Relaxed structures from a DFT study of an adatom of F on free-standing monolayer phosphorene

They can include metastable forms and reference structures, such as a clean host or a free molecule. Learned potentials proposed many of the starting structures, and made any amorphous part.

A slab (FP256, charge -1), relaxed in r2SCAN+rVV10:
257
Lattice="26.3023 0 0 0 36.6953 0 0 0 18" pbc="T T F"
P 0 31.732 6.947
P 0 36.34 6.901
P 4.933 2.685 7.019
P 8.217 2.704 6.994
P 11.506 2.708 6.983
P 14.796 2.708 6.982
P 18.084 2.704 6.993
P 21.369 2.685 7.019
P 0 4.097 7.046
P 3.267 4.125 7.031
P 23.035 4.125 7.031
P 6.566 4.166 7.006
P 9.859 4.175 6.992
P 13.151 4.177 6.987
P 16.442 4.175 6.992
P 19.736 4.166 7.006
P 1.642 7.257 7.011
P 4.929 7.272 6.997
P 8.217 7.285 6.992
P 11.507 7.291 6.989
P 14.796 7.291 6.989
P 18.085 7.285 6.992
P 21.373 7.272 6.997
P 24.66 7.257 7.011
P 0 8.729 7.006
P 3.28 8.735 7.001
P 6.569 8.749 6.994
P 19.733 8.749 6.994
P 23.022 8.735 7.001
P 9.86 8.757 6.991
P 13.151 8.76 6.99
P 16.442 8.757 6.991
P 1.643 11.865 6.991
P 4.929 11.868 6.989
P 8.217 11.872 6.987
P 11.507 11.875 6.986
P 14.796 11.875 6.986
P 18.085 11.872 6.987
P 21.374 11.868 6.988
P 24.66 11.865 6.991
P 0 13.336 6.99
P 3.285 13.337 6.989
P 6.572 13.34 6.988
P 9.861 13.344 6.986
P 13.151 13.345 6.986
P 16.442 13.344 6.986
P 19.731 13.34 6.988
P 23.018 13.337 6.989
P 1.643 16.462 6.985
P 4.93 16.463 6.984
P 8.217 16.463 6.983
P 11.507 16.464 6.983
P 14.796 16.464 6.983
P 18.086 16.463 6.983
P 21.373 16.463 6.984
P 24.66 16.462 6.985
P 0 17.933 6.982
P 3.286 17.933 6.982
P 6.573 17.933 6.982
P 9.862 17.933 6.982
P 13.152 17.933 6.981
P 16.441 17.933 6.982
P 19.73 17.933 6.982
P 23.017 17.933 6.982
P 1.642 21.057 6.981
P 4.928 21.057 6.98
P 8.216 21.055 6.979
P 11.506 21.053 6.979
P 14.797 21.053 6.979
P 18.087 21.055 6.979
P 21.375 21.057 6.98
P 24.66 21.057 6.981
P 0 22.529 6.972
P 3.285 22.528 6.974
P 6.572 22.526 6.976
P 9.861 22.523 6.976
P 13.151 22.522 6.976
P 16.441 22.523 6.976
P 19.73 22.526 6.976
P 23.018 22.528 6.974
P 8.213 25.645 6.975
P 11.505 25.64 6.973
P 14.797 25.64 6.973
P 18.089 25.645 6.975
P 1.64 25.654 6.978
P 4.923 25.651 6.976
P 21.379 25.651 6.976
P 24.662 25.653 6.978
P 0 27.126 6.961
P 3.282 27.124 6.967
P 6.57 27.117 6.971
P 9.86 27.111 6.971
P 13.151 27.109 6.971
P 16.442 27.111 6.971
P 19.732 27.117 6.971
P 23.02 27.124 6.967
P 4.913 30.246 6.977
P 8.211 30.23 6.972
P 11.504 30.224 6.97
P 14.797 30.224 6.97
P 18.091 30.23 6.972
P 21.388 30.246 6.977
P 1.633 30.255 6.976
P 24.669 30.255 6.976
P 3.276 31.724 6.964
P 6.569 31.703 6.974
P 9.86 31.694 6.97
P 13.151 31.692 6.97
P 16.442 31.694 6.97
P 19.733 31.703 6.974
P 23.026 31.724 6.964
P 4.916 34.826 6.989
P 8.213 34.811 6.978
P 11.506 34.81 6.974
P 14.796 34.81 6.974
P 18.088 34.811 6.978
P 21.386 34.826 6.989
P 1.594 34.856 6.972
P 24.707 34.856 6.972
P 3.268 36.291 7.005
P 6.572 36.282 6.991
P 9.86 36.278 6.978
P 13.151 36.278 6.975
P 16.441 36.278 6.978
P 19.73 36.282 6.991
P 23.034 36.291 7.005
P 1.634 2.621 7.087
P 24.668 2.621 7.087
P 3.297 0.388 9.109
P 6.591 0.397 9.083
P 9.869 0.405 9.068
P 13.151 0.407 9.064
P 16.432 0.405 9.068
P 19.71 0.397 9.083
P 23.005 0.388 9.109
P 4.944 1.854 9.104
P 8.227 1.871 9.079
P 11.509 1.875 9.068
P 14.792 1.875 9.068
P 18.075 1.871 9.079
P 21.358 1.854 9.104
P 0 4.963 9.119
P 3.293 4.974 9.11
P 6.578 4.991 9.094
P 9.864 4.997 9.082
P 13.151 4.998 9.078
P 16.438 4.997 9.082
P 19.724 4.991 9.094
P 23.009 4.975 9.11
P 1.642 6.437 9.104
P 24.66 6.437 9.104
P 4.928 6.455 9.089
P 8.219 6.465 9.083
P 11.507 6.467 9.079
P 14.795 6.467 9.079
P 18.083 6.465 9.083
P 21.374 6.455 9.089
P 0 9.569 9.091
P 3.287 9.571 9.088
P 6.574 9.577 9.082
P 9.863 9.583 9.08
P 13.151 9.585 9.079
P 16.44 9.583 9.08
P 19.729 9.577 9.082
P 23.016 9.571 9.087
P 1.643 11.041 9.082
P 4.928 11.044 9.079
P 8.216 11.05 9.078
P 18.086 11.05 9.078
P 21.374 11.044 9.079
P 24.66 11.041 9.082
P 11.506 11.053 9.077
P 14.796 11.053 9.077
P 0 14.167 9.079
P 3.287 14.168 9.078
P 6.574 14.169 9.076
P 9.862 14.171 9.075
P 13.151 14.171 9.075
P 16.441 14.171 9.075
P 19.729 14.169 9.076
P 23.016 14.168 9.078
P 1.643 15.638 9.076
P 4.93 15.639 9.075
P 8.217 15.64 9.074
P 11.507 15.641 9.073
P 14.796 15.641 9.073
P 18.086 15.64 9.074
P 21.373 15.639 9.075
P 24.66 15.638 9.076
P 0 18.762 9.071
P 3.286 18.762 9.071
P 6.573 18.762 9.07
P 9.862 18.761 9.07
P 13.151 18.761 9.07
P 16.441 18.761 9.07
P 19.73 18.762 9.071
P 23.017 18.762 9.071
P 1.643 20.233 9.073
P 4.93 20.232 9.071
P 8.218 20.231 9.07
P 11.507 20.23 9.069
P 14.796 20.23 9.069
P 18.085 20.231 9.07
P 21.373 20.232 9.071
P 24.66 20.233 9.073
P 13.151 23.349 9.064
P 0 23.357 9.064
P 3.283 23.357 9.064
P 6.57 23.354 9.064
P 9.86 23.351 9.064
P 16.442 23.351 9.064
P 19.732 23.354 9.064
P 23.019 23.357 9.064
P 1.642 24.829 9.072
P 4.927 24.826 9.067
P 8.216 24.822 9.065
P 11.506 24.819 9.064
P 14.796 24.819 9.064
P 18.086 24.822 9.065
P 21.375 24.826 9.068
P 24.661 24.829 9.072
P 6.565 27.944 9.06
P 9.859 27.935 9.06
P 13.151 27.933 9.06
P 16.443 27.936 9.06
P 19.737 27.944 9.06
P 0 27.954 9.058
P 3.277 27.952 9.06
P 23.025 27.952 9.06
P 1.638 29.427 9.077
P 4.923 29.418 9.066
P 8.215 29.407 9.061
P 11.506 29.402 9.06
P 14.796 29.402 9.06
P 18.086 29.407 9.061
P 21.378 29.418 9.066
P 24.663 29.427 9.077
P 3.259 32.547 9.062
P 6.566 32.52 9.064
P 9.86 32.514 9.06
P 13.151 32.514 9.059
P 16.441 32.515 9.06
P 19.735 32.52 9.064
P 23.042 32.547 9.062
P 0 32.552 9.068
P 1.628 34.029 9.098
P 4.924 33.992 9.071
P 8.216 33.983 9.065
P 11.506 33.982 9.062
P 14.796 33.982 9.062
P 18.085 33.983 9.065
P 21.377 33.992 9.071
P 24.674 34.029 9.098
P 1.676 1.873 9.189
P 24.625 1.873 9.19
P 0 0.39 9.433
F 0 0.644 11.099
